Relaxed structures: GaAs0.1875Sb0.8125/AlAs on In0.3625Ga0.6375As(110)

Each layer is strained to the substrate's lattice, and an alloy is one quasirandom cell.

Bulk GaAs0.1875Sb0.8125, strained in its (110) plane (3 As, 16 Ga and 13 Sb atoms), relaxed in r2SCAN+rVV10:
32
Lattice="8.2152 0 0 0 11.618 0 0 0 8.7227" pbc="T T T"
Ga 4.113 0.001 1.101
As 2.006 4.338 1.13
Sb 6.181 4.33 1.12
Ga 4.002 5.733 1.111
Sb 2.018 10.138 1.122
Sb 6.203 10.131 1.124
Ga 0 0.113 1.198
Ga 0.076 5.834 1.188
Ga 1.975 2.937 3.177
Sb 4.096 1.446 3.251
As 0.026 1.468 3.252
Ga 6.256 2.857 3.266
As 0.021 7.211 3.252
Sb 4.094 7.203 3.26
Ga 6.258 8.634 3.257
Ga 1.965 8.661 3.268
Ga 0.019 0.135 5.34
Ga 0.014 5.912 5.343
Ga 4.094 0.031 5.436
Sb 2.021 4.31 5.433
Sb 6.199 4.332 5.417
Ga 4.1 5.812 5.445
Sb 2.019 10.138 5.415
Sb 6.199 10.142 5.417
Sb 0.015 1.429 7.647
Sb 4.086 1.46 7.649
Ga 6.185 2.961 7.631
Sb 0.017 7.187 7.641
Ga 6.19 8.743 7.643
Ga 2.024 8.772 7.63
Ga 2.019 3.033 7.747
Sb 4.09 7.218 7.653

Bulk AlAs, strained in its (110) plane (AlAs), relaxed in r2SCAN+rVV10:
{"group": "Imm2", "cell": {"a": 3.952, "b": 4.108, "c": 5.809}, "sites": [["Al", "2a", 0, 0, 0.2525], ["As", "2b", 0, 0.5, 0.4975]]}

A superlattice of the two layers (32 Al, 38 As, 32 Ga and 26 Sb atoms), relaxed in r2SCAN:
128
Lattice="8.2152 0 0 0 11.618 0 0 0 33.2522" pbc="T T T"
Ga 4.11 0.053 1.031
Ga 4.008 5.781 1.042
Ga 0 0.179 1.125
Sb 6.188 4.35 1.089
As 2.007 4.359 1.089
Ga 0.076 5.892 1.12
Sb 2.013 10.163 1.081
Sb 6.205 10.16 1.092
As 0.025 1.51 3.207
Sb 4.096 1.481 3.207
Ga 1.978 2.989 3.158
Sb 4.092 7.243 3.212
As 0.022 7.257 3.206
Ga 6.256 8.689 3.243
Ga 6.254 2.908 3.256
Ga 1.966 8.72 3.251
Ga 0.017 0.18 5.302
Ga 0.012 5.957 5.303
Ga 4.092 0.076 5.404
Sb 2.019 4.354 5.412
Sb 6.195 4.376 5.409
Ga 4.096 5.86 5.409
Sb 2.017 10.181 5.407
Sb 6.198 10.186 5.405
Sb 0.012 1.468 7.615
Sb 4.084 1.503 7.62
Ga 6.184 3.005 7.625
Sb 0.017 7.229 7.608
Sb 4.089 7.266 7.621
Ga 2.021 8.819 7.627
Ga 6.192 8.787 7.629
Ga 2.014 3.073 7.724
Ga 4.112 0.046 9.797
As 2.007 4.385 9.824
Sb 6.178 4.372 9.842
Ga 4.001 5.781 9.8
Sb 2.018 10.18 9.848
Sb 6.199 10.171 9.836
Ga 8.212 0.154 9.891
Ga 0.075 5.876 9.879
As 0.026 1.521 11.935
Sb 4.093 1.493 11.947
Ga 1.975 2.991 11.873
As 0.022 7.253 11.942
Ga 6.254 2.907 12.001
Sb 4.09 7.239 11.959
Ga 1.965 8.707 12.007
Ga 6.255 8.668 11.971
Ga 0.01 0.191 14.014
Ga 0.007 5.981 14.043
Ga 4.098 0.059 14.115
Sb 2.011 4.359 14.131
Ga 4.103 5.853 14.146
Sb 6.205 10.182 14.125
Sb 6.206 4.37 14.173
Sb 2.008 10.177 14.17
Sb 4.111 1.446 16.342
Sb 8.212 1.428 16.335
Sb 4.111 7.272 16.346
Sb 8.212 7.254 16.339
Ga 2.039 3.008 16.399
Ga 6.176 3.015 16.421
Ga 2.038 8.832 16.427
Ga 6.177 8.845 16.4
As 2.059 4.344 18.467
As 6.158 4.343 18.485
Al 4.111 5.732 18.505
Al 8.214 5.713 18.499
As 2.059 10.155 18.491
As 6.158 10.152 18.481
Al 0 11.52 18.504
Al 4.11 11.538 18.509
As 0.001 1.43 20.437
Al 2.056 2.838 20.424
Al 6.161 2.836 20.431
As 0.001 7.235 20.438
Al 2.055 8.642 20.432
Al 6.161 8.643 20.429
As 4.108 1.431 20.45
As 4.108 7.236 20.451
As 2.054 4.329 22.401
As 6.163 4.33 22.399
Al 4.109 5.75 22.417
Al 0.001 5.752 22.412
As 2.054 10.139 22.399
As 6.163 10.139 22.399
Al 0.002 11.564 22.412
Al 4.108 11.561 22.416
As 0.002 1.428 24.388
As 4.108 1.429 24.388
Al 2.054 2.853 24.384
Al 6.163 2.851 24.375
As 0.002 7.234 24.387
As 4.108 7.235 24.388
Al 2.054 8.659 24.374
Al 6.163 8.659 24.377
As 6.163 4.332 26.346
As 2.054 10.142 26.344
As 6.163 10.143 26.35
As 2.054 4.33 26.367
Al 0.001 5.757 26.367
Al 4.109 5.755 26.363
Al 0.002 11.566 26.366
Al 4.108 11.563 26.36
As 4.111 1.423 28.337
Al 2.055 2.841 28.343
Al 6.162 2.846 28.314
As 4.11 7.242 28.334
As 8.214 7.239 28.347
Al 2.055 8.66 28.312
Al 6.162 8.669 28.328
As 8.214 1.42 28.352
As 2.059 4.334 30.311
As 6.157 4.336 30.271
Al 0.004 5.731 30.312
Al 4.105 5.748 30.302
As 2.058 10.145 30.276
As 6.157 10.144 30.31
Al 0.008 11.554 30.337
Al 4.1 11.569 30.323
Al 6.169 2.815 32.201
Al 2.045 8.614 32.195
Al 6.172 8.588 32.227
As 0.02 1.47 32.281
As 4.085 1.471 32.274
Al 2.042 2.905 32.319
As 0.018 7.212 32.278
As 4.091 7.215 32.276
